Relaxed structures: amorphous SiO2/HfO2 with an oxide layer of 75% Al and 25% U

Each slab has the added oxide between SiO2 below and HfO2 above. Learned potentials melted, quenched and relaxed it. DFT then relaxed only its middle, for up to 12 steps.

A slab (Al6Hf24O111Si24U2), relaxed in r2SCAN:
167
Lattice="10.5 0 0 0 10.5 0 0 0 29" pbc="T T F"
O 9.397 2.346 5.326
O 8.346 4.826 5.333
O 0.727 4.237 5.359
Si 9.644 3.925 5.728
O 1.41 1.772 5.796
O 10.32 10.194 5.817
O 6.551 6.678 5.939
O 3.377 3.662 6.003
Si 10.37 1.303 6.112
Si 1.814 3.294 6.206
O 2.364 9.515 6.321
Si 7.235 5.285 6.449
O 4.699 8.564 6.545
O 6.019 4.172 6.595
Si 0.819 9.331 6.772
O 4.219 6.012 6.864
Si 5.361 7.169 6.931
Si 4.443 4.417 6.987
O 0.429 7.787 7.1
O 9.6 4.135 7.315
Si 3.451 9.07 7.449
O 9.992 1.498 7.694
O 1.483 3.366 7.804
O 7.773 5.666 7.959
O 2.749 7.837 8.287
O 0.869 9.965 8.272
Si 0.24 4.218 8.433
Si 1.226 7.245 8.448
O 4.112 3.984 8.512
O 0.948 5.666 8.545
O 5.928 7.349 8.459
O 4.053 10.207 8.452
Si 10.428 0.563 8.947
Si 7.22 6.657 9.098
O 8.34 7.758 9.307
O 9.304 10.105 9.672
O 0.438 7.863 9.756
Si 4.012 0.367 9.921
O 3.658 1.931 9.899
O 0.109 3.713 9.934
Si 4.051 3.48 10.042
O 0.777 1.233 10.119
Si 9.499 8.534 10.082
O 8.206 3.701 10.28
O 6.796 5.883 10.464
O 5.574 3.497 10.59
O 5.428 0.124 10.669
O 2.874 10.223 10.844
Si 6.882 4.328 10.926
Si 9.587 3.956 11.145
O 3.131 4.272 11.146
Si 1.532 0.478 11.347
O 9.742 5.454 11.714
O 9.126 8.283 11.676
O 7.595 1.016 11.778
Si 6.225 0.143 12.044
O 0.706 9.797 11.97
O 1.766 1.622 12.435
O 9.642 2.88 12.367
O 7.239 4.153 12.515
O 6.473 9.127 12.595
Al 9.363 6.787 12.695
Si 3.241 4.6 12.781
Al 9.923 9.361 12.935
O 4.732 5.219 12.981
O 5.713 0.928 13.377
U 8.161 1.909 13.514
O 2.055 5.471 13.487
O 3.29 3.224 13.641
O 9.163 0.163 13.754
O 8.072 6.459 13.839
Si 2.296 1.982 13.896
O 10.211 7.894 13.876
Si 6.247 8.682 14.142
U 6.452 5.187 14.219
O 5.563 7.215 14.253
O 3.102 0.828 14.63
O 6.036 3.236 14.6
Al 4.771 0.605 14.874
O 1.045 2.413 14.873
O 4.974 9.35 14.927
Al 1.497 5.746 15.14
O 7.555 8.772 15.06
O 8.4 2.121 15.289
O 10.285 5.947 15.703
Hf 9.145 7.716 15.682
O 7.874 4.57 15.816
O 5.451 5.522 16.029
O 2.613 6.863 15.99
Hf 4.485 7.372 16.081
O 5.572 1.219 16.301
O 2.021 4.377 16.278
Si 1.282 2.884 16.403
Hf 6.292 3.215 16.623
O 10.091 9.087 16.737
O 10.44 3.281 17.247
O 2.112 1.887 17.34
Hf 9.168 5.07 17.468
O 8.32 7.018 17.497
O 4.858 8.736 17.49
O 4.652 3.684 17.795
O 7.256 2.005 17.909
O 7.92 9.876 18.007
Si 9.576 9.964 18.011
Hf 2.416 5.367 18.108
O 4.232 6.337 18.127
Hf 5.992 0.255 18.188
O 0.233 0.597 18.209
O 7.159 4.611 18.158
O 0.559 6.12 18.167
Al 2.201 0.363 18.426
O 4.01 0.673 18.499
Al 5.58 5.193 18.795
O 2.25 9.078 18.906
Hf 0.303 2.488 19.309
O 2.27 3.85 19.29
O 9.352 4.017 19.293
Hf 4.21 8.127 19.348
Hf 4.017 2.558 19.442
Hf 7.721 8 19.385
O 9.673 9.075 19.388
Hf 0.616 7.641 19.509
Hf 7.528 3.034 19.609
O 5.961 9.195 19.649
O 6.014 6.673 19.784
O 2.12 1.384 19.937
O 5.899 1.436 19.909
O 2.423 6.68 19.899
O 9.165 1.575 19.98
O 5.614 3.946 20.046
O 9.255 6.73 20.002
O 0.548 2.585 21.572
O 4.054 2.581 21.57
O 7.554 2.583 21.57
O 0.546 7.837 21.584
O 4.053 7.833 21.582
O 7.554 7.835 21.583
O 0.554 0.057 21.77
O 4.055 0.054 21.767
O 7.556 0.055 21.77
O 0.556 5.31 21.777
O 4.056 5.308 21.773
O 7.557 5.308 21.775
Hf 2.305 1.171 22.053
Hf 5.807 1.169 22.053
Hf 9.305 1.173 22.055
Hf 2.305 6.423 22.067
Hf 5.807 6.421 22.067
Hf 9.305 6.426 22.07
Hf 0.555 3.834 23.159
Hf 4.056 3.832 23.156
Hf 7.556 3.832 23.158
Hf 0.554 9.089 23.166
Hf 4.055 9.088 23.162
Hf 7.555 9.088 23.165
O 2.304 2.54 23.524
O 5.805 2.539 23.525
O 9.304 2.54 23.53
O 2.302 7.793 23.537
O 5.804 7.792 23.538
O 9.302 7.794 23.545
O 2.309 4.98 23.59
O 5.806 4.979 23.588
O 9.307 4.981 23.591
O 2.306 10.235 23.584
O 5.804 10.235 23.585
O 9.305 10.237 23.587

A slab (Al6Hf24O111Si24U2), relaxed in r2SCAN:
167
Lattice="10.5 0 0 0 10.5 0 0 0 29" pbc="T T F"
O 9.19 0.723 5.215
O 6.332 1.3 5.194
O 3.861 0.31 5.357
O 1.359 10.039 5.44
O 3.289 8.157 5.621
O 3.444 5.372 5.773
Si 7.74 1.018 5.968
Si 4.929 1.329 6.048
Si 2.856 9.693 6.003
Si 10.483 0.13 6.086
O 4.402 2.863 6.128
Si 3.821 6.833 6.4
O 5.456 6.79 6.417
Si 3.469 4.04 6.723
O 7.414 4.981 6.687
O 7.447 10.14 6.75
O 1.947 3.514 6.773
O 8.003 7.577 6.783
O 9.841 3.925 6.921
O 0.426 1.409 6.956
O 7.867 2.301 6.955
O 9.927 9.384 6.959
Si 6.879 6.454 7.112
Si 0.567 2.962 7.347
Si 8.284 3.799 7.383
Si 8.409 9.022 7.388
O 5.157 0.792 7.581
O 3.045 9.826 7.633
O 3.082 6.84 7.878
O 3.98 4.497 8.228
O 5.314 8.679 8.401
Si 4.472 10.071 8.407
O 6.716 6.516 8.731
O 0.556 2.949 8.965
O 8.104 3.951 8.974
O 8.279 9.181 8.98
Si 3.425 5.803 9.054
Si 5.726 7.541 9.51
O 4.286 0.013 9.94
O 2.117 5.469 9.904
O 4.496 6.586 10
Si 1.025 2.457 10.449
O 2.53 1.821 10.489
Si 7.676 3.934 10.521
Si 7.936 9.054 10.55
O 6.442 8.408 10.655
O 6.121 3.547 10.766
O 0.045 1.283 11.01
O 8.125 0.064 11.119
Si 3.613 0.835 11.14
O 7.897 5.399 11.136
O 8.49 2.759 11.278
Si 1.3 5.32 11.298
O 10.381 6.02 11.271
O 8.859 7.982 11.298
O 1.052 3.721 11.469
Si 9.05 1.295 11.65
Si 8.926 6.443 11.824
O 4.869 1.605 12.019
Si 5.402 3.205 12.176
O 4.067 4.06 12.289
O 2.159 6.091 12.449
O 3.214 10.386 12.375
O 5.081 6.826 12.637
Al 3.84 5.661 12.795
O 6.018 9.24 13.167
O 9.083 1.147 13.263
O 8.672 6.386 13.399
O 6.311 3.324 13.493
Hf 4.738 0.123 13.683
Si 5.441 7.866 13.784
O 8.431 9.188 14.074
Si 8.305 0.227 14.373
O 6.786 0.906 14.529
O 3.545 5.935 14.526
O 0.17 7.662 14.485
O 4.059 8.63 14.464
Al 8.823 7.611 14.604
U 2.067 7.542 14.727
Al 6.899 2.657 14.988
O 6.341 7.251 14.967
O 3.944 1.204 15.143
O 8.995 0.487 15.811
O 1.451 1.23 15.777
O 2.607 3.579 15.863
Si 2.842 1.968 15.996
O 8.244 3.246 15.968
Al 3.365 5.192 16.113
O 1.87 8.917 16.116
O 5.539 2.825 16.232
O 1.936 6.295 16.286
O 8.458 7.361 16.345
Al 6.718 6.415 16.448
Al 10.488 0.831 16.512
O 5.144 5.37 16.521
O 3.192 2.076 17.689
O 7.229 5.016 17.671
O 10.462 10.034 17.748
O 10.436 2.118 17.808
Hf 8.745 3.554 17.849
U 5.321 3.643 17.94
O 10.482 4.696 17.868
O 6.584 7.405 17.944
O 3.313 4.733 17.98
O 3.552 7.525 18.047
Hf 8.732 8.667 17.985
O 6.939 9.903 17.968
O 3.562 10.004 17.986
O 0.025 7.584 18.135
O 7.038 2.385 18.231
Hf 1.781 8.764 18.175
Hf 1.613 3.593 18.267
Hf 5.181 8.872 18.463
Hf 7.089 0.813 19.495
Hf 3.434 0.892 19.45
Hf 10.411 0.857 19.52
O 5.289 4.997 19.538
Hf 10.434 6.097 19.46
Hf 3.421 6.195 19.513
Hf 7.049 6.15 19.514
O 8.779 10.18 19.64
O 1.679 10.255 19.642
O 1.665 5 19.747
O 8.705 4.989 19.662
O 4.987 2.384 19.76
O 8.582 7.565 19.784
O 8.827 2.236 19.915
O 1.695 2.316 19.872
O 1.797 7.523 19.941
O 5.242 10.335 19.863
O 5.192 7.538 20.027
O 3.456 1.16 21.594
O 6.959 1.159 21.593
O 10.46 1.159 21.592
O 3.457 6.409 21.597
O 6.956 6.411 21.597
O 10.46 6.41 21.596
O 3.458 3.682 21.79
O 6.958 3.682 21.788
O 10.457 3.681 21.785
O 3.461 8.934 21.786
O 6.957 8.931 21.791
O 10.457 8.931 21.788
Hf 1.707 2.563 22.078
Hf 5.207 2.564 22.078
Hf 8.707 2.563 22.077
Hf 1.708 7.814 22.081
Hf 5.206 7.812 22.083
Hf 8.707 7.813 22.082
Hf 3.457 5.147 23.178
Hf 6.958 5.147 23.176
Hf 10.458 5.147 23.175
Hf 3.459 10.398 23.175
Hf 6.958 10.397 23.176
Hf 10.458 10.398 23.174
O 5.208 1.182 23.545
O 8.707 1.183 23.546
O 1.706 1.187 23.55
O 1.705 3.996 23.604
O 5.209 3.992 23.607
O 8.708 3.994 23.605
O 1.707 6.438 23.553
O 5.205 6.433 23.553
O 8.708 6.434 23.55
O 1.709 9.248 23.603
O 5.207 9.242 23.612
O 8.708 9.244 23.608

A slab (Al6Hf24O111Si24U2), relaxed in r2SCAN:
167
Lattice="10.5 0 0 0 10.5 0 0 0 29" pbc="T T F"
O 3.067 4.83 5.251
O 4.667 7.1 5.319
O 5.625 4.54 5.371
O 2.52 8.545 5.446
O 5.421 1.825 5.632
O 1.335 2.779 5.661
O 0.708 10.421 5.704
Si 4.436 5.567 5.765
O 0.04 7.7 5.781
O 4.965 9.688 5.764
O 9.241 5.176 5.891
O 7.597 3.036 6.13
Si 4.02 8.399 6.055
O 3.071 0.876 6.152
Si 5.995 3.208 6.236
Si 1.106 8.886 6.164
Si 1.522 1.25 6.266
Si 2.011 4.146 6.293
Si 4.64 0.647 6.397
Si 10.241 6.297 6.559
O 1.077 5.396 6.747
Si 8.636 4.002 6.861
O 4.352 5.691 7.386
O 9.753 3.099 7.602
O 2.792 3.655 7.646
O 3.855 8.33 7.685
O 1.115 1.322 7.811
O 5.402 3.393 7.76
O 1.316 8.785 7.79
O 5.012 0.699 7.982
O 7.817 4.798 8.017
O 9.558 6.74 7.978
Si 4.153 4.334 8.245
Si 10.461 2.067 8.62
Si 2.661 8.774 8.707
Si 8.626 5.834 8.947
O 2.979 10.257 9.273
Si 4.38 0.53 9.426
O 9.671 0.92 9.508
O 7.479 6.839 9.559
O 0.653 3.014 9.78
O 4.115 4.53 9.833
O 4.146 1.96 10.085
O 2.539 7.889 10.069
O 9.354 5.154 10.219
O 5.452 10.222 10.298
O 0.299 9.118 10.387
Si 10.293 0.097 10.813
Si 4.036 3.317 10.91
Si 7.151 6.995 11.138
Si 1.301 8.073 11.121
O 0.707 6.569 11.225
O 1.105 0.965 11.293
Si 1.161 2.581 11.255
O 2.592 3.246 11.618
Si 9.749 6 11.55
O 6.332 8.26 11.628
O 6.327 5.72 11.654
O 8.633 7.131 11.824
Si 5.761 9.744 11.793
O 5.147 3.444 12.049
O 7.834 3.621 12.091
O 9.329 10.398 12.067
O 0.307 3.132 12.513
Si 6.455 4.331 12.467
O 6.705 0.212 12.621
O 1.458 8.486 12.685
O 4.364 9.659 12.675
O 9.848 5.25 12.983
Al 9.147 3.452 13.192
Al 8.251 0.315 13.325
O 8.675 1.903 13.934
Al 0.766 4.594 13.899
O 6.429 4.569 14.045
Si 4.141 10.159 14.162
O 3.04 0.866 14.322
O 2.394 4.071 14.394
Hf 0.524 8.151 14.423
O 1.212 6.205 14.772
O 0.372 10.457 14.778
Al 3.096 2.559 14.903
O 10.134 3.617 14.865
O 9.185 7.961 14.909
O 5.389 0.139 15.021
O 3.394 9.04 15.136
O 8.123 10.434 15.175
O 4.209 5.803 15.414
Hf 9.972 1.738 15.542
O 4.708 2.837 15.515
Al 5.464 4.46 15.458
Al 2.511 5.366 15.716
O 6.186 8.026 15.889
O 1.654 2.082 15.956
Hf 1.942 10.446 16.012
Hf 6.642 1.125 16.081
O 1.189 8.559 16.313
Hf 4.406 7.669 16.434
Hf 8.036 8.606 16.374
O 8.406 2.322 16.731
O 6.592 4.252 16.815
O 2.455 4.211 17.155
O 2.54 6.619 17.282
O 6.957 10.148 17.333
O 0.306 0.773 17.444
O 7.801 6.743 17.4
O 3.004 0.622 17.657
Si 7.412 3.218 17.731
O 10.253 5.878 17.736
O 5.016 6.034 17.729
Hf 0.731 7.529 17.982
O 9.537 8.838 18.002
O 6.44 1.951 18.128
Hf 1.873 2.349 18.064
O 4.005 8.682 18.145
O 0.317 3.192 18.845
O 8.083 4.101 18.904
U 3.297 5.292 18.868
U 6.788 6.395 18.951
O 3.366 3.413 19.244
O 6.661 8.399 19.176
Hf 10.31 10.357 19.212
O 1.347 8.926 19.334
Hf 6.69 10.491 19.299
Hf 9.974 4.843 19.356
Hf 3.185 10.012 19.359
O 1.43 6.052 19.716
O 8.523 0.663 19.803
O 1.558 0.955 19.8
O 4.879 0.545 19.88
O 8.598 6.415 19.936
O 4.899 6.199 19.995
O 3.213 4.911 21.534
O 6.712 4.912 21.532
O 10.215 4.913 21.533
O 3.213 10.161 21.532
O 6.714 10.162 21.529
O 10.214 10.163 21.531
O 3.215 2.189 21.727
O 6.714 2.188 21.725
O 10.216 2.19 21.726
O 3.214 7.437 21.729
O 6.715 7.438 21.725
O 10.215 7.439 21.726
Hf 1.464 1.076 22.016
Hf 4.964 1.076 22.015
Hf 8.465 1.076 22.014
Hf 1.464 6.325 22.018
Hf 4.964 6.325 22.017
Hf 8.465 6.325 22.017
Hf 3.215 3.66 23.117
Hf 6.714 3.66 23.116
Hf 10.215 3.661 23.115
Hf 3.215 8.911 23.116
Hf 6.715 8.911 23.113
Hf 10.215 8.912 23.116
O 1.465 2.514 23.54
O 4.965 2.515 23.54
O 8.464 2.514 23.539
O 1.462 4.956 23.492
O 4.964 4.957 23.492
O 8.464 4.954 23.489
O 1.464 7.764 23.542
O 4.966 7.766 23.539
O 8.465 7.764 23.541
O 1.462 10.206 23.49
O 4.965 10.207 23.489
O 8.463 10.205 23.487

A slab (Al6Hf24O111Si24U2), relaxed in r2SCAN:
167
Lattice="10.5 0 0 0 10.5 0 0 0 29" pbc="T T F"
O 4.816 9.271 5.304
O 5.303 1.534 5.43
O 2.946 6.941 5.527
O 7.318 10.379 5.515
O 1.127 8.597 5.618
O 5.71 4.229 5.731
Si 5.718 0.02 5.878
O 1.994 0.681 5.947
O 5.503 6.865 6.012
Si 4.252 7.87 6.02
O 0.053 6.23 6.094
O 7.854 5.862 6.23
Si 1.434 7.113 6.213
O 9.991 10.393 6.221
Si 5.011 2.874 6.312
O 3.381 3.003 6.278
O 0.699 2.908 6.387
Si 1.025 9.971 6.446
Si 8.499 0.38 6.527
O 8.59 2.023 6.505
Si 6.28 5.552 6.518
Si 2.096 2.129 6.703
Si 9.253 5.872 7.062
Si 9.8 2.844 7.234
O 5.594 0.103 7.501
O 3.852 8.416 7.486
O 9.397 4.352 7.601
O 1.685 7.072 7.832
O 5.571 2.79 7.857
O 1.512 9.627 7.976
O 8.112 10.235 7.97
O 6.005 5.307 8.119
O 2.183 1.842 8.308
O 9.069 6.907 8.325
Si 2.499 8.381 8.368
O 10.091 1.973 8.571
Si 6.66 10.375 8.682
Si 5.738 3.947 8.995
Si 0.966 1.628 9.41
O 7.035 1.185 9.611
O 6.207 9.252 9.737
O 4.345 4.081 9.833
O 2.637 8.562 9.932
Si 9.345 7.049 9.95
O 6.854 3.702 10.086
O 0.841 0.177 10.164
O 0.129 8.029 10.313
O 1.197 2.672 10.597
O 9.406 5.556 10.573
Si 1.257 9.174 10.598
Si 7.433 2.315 10.68
O 8.123 7.81 10.653
O 8.911 2.867 11.052
Si 6.847 8.646 11.109
Si 4.026 4.159 11.428
Si 9.126 4.391 11.707
O 2.481 4.575 11.723
O 5.755 7.746 11.83
O 6.727 1.806 12.049
Si 1.349 3.448 11.995
O 4.911 5.34 12.059
O 1.866 9.254 12.113
O 4.227 2.757 12.181
O 7.297 9.767 12.209
O 0.046 4.249 12.47
O 7.982 4.718 12.747
Si 5.21 6.674 12.902
Si 6.96 0.581 13.067
O 1.671 2.427 13.222
O 3.8 7.39 13.408
O 10.437 8.687 13.537
Al 4.871 2.34 13.716
U 1.985 8.195 13.833
O 5.524 0.519 13.912
O 8.096 1.027 14.098
O 6.156 6.302 14.126
Al 6.961 4.723 14.156
O 6.019 3.337 14.382
O 1.687 6.362 14.59
O 9.259 6.745 14.674
O 3.015 9.683 14.789
Si 9.682 8.266 14.908
O 3.739 1.795 15.052
Hf 1.729 1.957 15.064
O 0.236 0.744 15.209
Al 4.379 0.16 15.307
O 8.505 9.217 15.53
Al 2.205 5.152 15.713
Hf 8.92 0.772 15.816
O 1.085 3.725 15.767
O 7.854 4.603 15.755
O 3.82 4.612 15.858
O 0.503 8.4 15.905
Al 8.952 5.887 16.083
O 4.692 10.373 17.009
O 7.192 0.361 17.119
O 5.994 2.698 17.24
O 1.992 0.423 17.319
O 9.333 2.344 17.291
O 8.813 7.212 17.25
O 1.917 5.527 17.423
O 9.576 4.969 17.513
Hf 4.379 3.963 17.58
O 2.764 8.191 17.648
O 9.592 10.138 17.647
Hf 7.662 3.856 17.718
O 6.059 5.223 17.692
Hf 7.826 8.89 17.748
Hf 1.016 9.212 17.663
O 2.582 2.924 17.828
O 5.936 8.242 17.761
Hf 0.722 3.778 17.893
Al 4.295 8.938 18.14
U 5.978 1.069 18.645
O 0.602 7.622 19.006
Hf 9.469 1.096 19.075
Hf 2.443 1.262 19.054
Hf 9.476 6.388 19.102
Hf 2.464 6.581 19.067
Hf 6.003 6.596 19.139
O 4.475 2.217 19.204
O 7.636 2.288 19.185
O 0.598 2.312 19.288
O 4.034 5.048 19.343
O 4.253 7.569 19.443
O 7.805 7.606 19.434
O 4.105 10.219 19.434
O 7.832 4.981 19.472
O 7.695 10.22 19.473
O 0.785 10.311 19.53
O 0.68 5.042 19.555
O 2.453 0.905 21.159
O 5.949 0.902 21.16
O 9.453 0.901 21.165
O 2.455 6.155 21.167
O 5.95 6.152 21.17
O 9.45 6.151 21.169
O 2.447 3.629 21.361
O 5.949 3.627 21.361
O 9.454 3.624 21.36
O 2.449 8.88 21.364
O 5.951 8.874 21.36
O 9.45 8.876 21.356
Hf 0.699 9.992 21.646
Hf 4.202 9.989 21.647
Hf 7.7 9.99 21.646
Hf 0.7 4.74 21.654
Hf 4.199 4.742 21.654
Hf 7.702 4.741 21.652
Hf 2.45 2.152 22.746
Hf 5.948 2.154 22.744
Hf 9.451 2.155 22.747
Hf 9.451 7.407 22.748
Hf 2.45 7.405 22.751
Hf 5.951 7.403 22.751
O 0.708 0.859 23.119
O 4.202 0.859 23.119
O 7.693 0.862 23.116
O 0.706 6.112 23.123
O 4.201 6.109 23.129
O 7.702 6.111 23.125
O 0.698 3.299 23.179
O 4.196 3.299 23.175
O 7.702 3.301 23.172
O 4.202 8.549 23.172
O 0.696 8.552 23.173
O 7.701 8.553 23.172

A slab (Al6Hf24O111Si24U2), relaxed in r2SCAN:
167
Lattice="10.5 0 0 0 10.5 0 0 0 29" pbc="T T F"
O 3.835 1.949 5.208
O 5.42 7.312 5.207
O 4.566 9.791 5.29
O 7.179 9.641 5.368
O 4.214 4.76 5.455
O 2.009 0.063 5.641
O 2.869 7.014 5.746
O 0.617 8.298 5.698
O 9.753 10.49 5.7
O 0.619 5.64 5.834
Si 5.799 8.831 5.773
Si 3.579 0.453 5.851
Si 4.319 6.324 5.95
O 7.817 1.751 6.057
Si 3.627 3.347 6.054
Si 8.202 0.136 6.18
O 2.006 3.444 6.231
Si 0.658 9.84 6.196
O 9.778 3.491 6.342
Si 1.352 7.005 6.294
Si 0.667 4.243 6.664
Si 8.435 2.931 7.042
O 3.978 0.544 7.429
O 4.425 3.103 7.449
O 5.976 8.555 7.366
O 7.401 4.099 7.565
O 4.625 6.351 7.553
O 0.725 9.852 7.805
O 8.092 10.269 7.775
O 1.272 7.04 7.928
O 9.239 6.054 7.995
Si 4.677 1.736 8.288
O 0.771 4.534 8.262
O 8.822 2.155 8.409
Si 5.634 7.336 8.379
O 6.238 1.427 8.612
Si 7.952 5.255 8.575
Si 0.224 6.011 8.676
Si 7.788 0.97 8.823
O 6.863 6.361 8.828
Si 1.339 9.827 9.308
O 2.576 8.805 9.523
O 4.028 2.144 9.675
O 4.895 7.742 9.762
O 1.893 0.748 9.873
O 8.327 4.543 10.002
O 10.477 6.141 10.249
O 0.099 9.364 10.244
O 7.96 0.612 10.379
Si 3.435 7.821 10.483
Si 3.096 1.432 10.74
O 2.657 6.459 10.838
O 4.162 0.408 11.472
Al 1.089 6.357 11.565
O 2.597 2.527 11.776
Si 8.417 0.834 11.913
U 9.024 4.372 11.941
Si 0.057 9.251 11.863
O 9.285 2.239 12.021
O 3.628 8.458 11.979
O 0.692 4.602 12.197
O 0.412 7.769 12.343
O 9.16 9.943 12.357
O 1.169 10.3 12.433
O 7.339 4.159 12.483
Si 4.106 9.823 12.645
O 7.182 0.972 12.963
Al 1.741 3.342 12.964
O 5.529 9.381 13.438
O 9.16 5.832 13.539
O 3.248 10.498 13.848
Si 1.625 0.241 13.909
O 1.275 1.87 14.043
O 7.099 7.273 14.155
O 4.467 6.979 14.439
Si 5.674 7.996 14.423
O 2.133 4.18 14.484
Hf 6.704 0.487 14.764
Si 8.399 6.524 14.77
O 1.028 9.897 15.116
O 1.684 7.006 15.281
O 7.283 2.47 15.388
Al 1.377 2.932 15.523
Hf 3.254 5.727 15.54
O 8.35 10.297 15.555
O 4.731 4.356 15.727
O 5.078 1.31 15.781
O 9.141 7.674 15.771
O 5.832 8.854 15.813
O 10.196 3.144 15.975
O 8.203 5.409 15.958
Al 5.649 2.987 16.057
Hf 1.623 8.499 16.488
Si 8.913 9.163 16.524
O 3.379 9.707 16.499
O 2.489 2.109 16.553
Al 3.687 0.874 16.802
U 8.483 3.417 16.999
O 3.536 7.142 17.082
Al 4.602 8.563 17.061
O 2.325 4.707 17.297
O 10.288 9.396 17.363
O 7.782 8.706 17.616
O 6.349 2.946 17.703
Hf 8.82 6.567 17.914
O 0.519 7.042 17.947
O 9.429 4.668 18.236
O 6.987 5.865 18.27
O 8.669 2.026 18.376
O 4.016 1.436 18.489
Hf 2.566 3.065 18.493
O 2.25 9.016 18.642
O 0.83 2.175 18.66
O 5.128 9.022 18.689
Hf 2.027 6.018 18.883
O 4.329 3.894 19.337
Hf 5.644 2.25 19.514
Hf 0.21 8.872 19.501
O 9.006 7.665 19.585
Hf 7.303 9.082 19.555
Hf 5.653 5.528 19.695
O 3.861 6.688 19.654
O 9.078 10.215 19.689
Hf 10.035 1.486 19.858
O 1.702 4.357 19.884
Hf 3.61 8.611 19.978
O 6.508 0.43 20.149
O 1.048 0.176 20.278
O 6.681 3.832 20.265
O 1.5 7.45 20.327
O 6.446 7.389 20.304
O 5.227 9.072 21.848
O 5.225 2.084 21.855
O 10.48 2.068 21.857
O 5.229 5.574 21.855
O 10.483 5.572 21.858
O 10.477 9.077 21.851
O 7.753 2.078 22.05
O 7.759 5.572 22.045
O 2.504 9.077 22.043
O 2.504 2.078 22.055
O 2.507 5.575 22.051
O 7.751 9.073 22.054
Hf 1.389 0.326 22.337
Hf 6.641 0.326 22.337
Hf 1.391 3.826 22.343
Hf 6.638 3.827 22.34
Hf 1.391 7.327 22.335
Hf 6.64 7.321 22.336
Hf 3.975 2.078 23.441
Hf 9.225 2.073 23.439
Hf 3.976 5.577 23.441
Hf 9.224 5.572 23.438
Hf 3.975 9.076 23.431
Hf 9.227 9.073 23.436
O 0.018 0.321 23.811
O 5.267 0.328 23.803
O 0.018 3.822 23.812
O 5.269 3.829 23.815
O 0.018 7.328 23.805
O 5.268 7.327 23.808
O 2.828 0.325 23.862
O 8.078 0.327 23.864
O 2.827 3.829 23.872
O 8.077 3.826 23.866
O 2.828 7.33 23.862
O 8.078 7.319 23.864
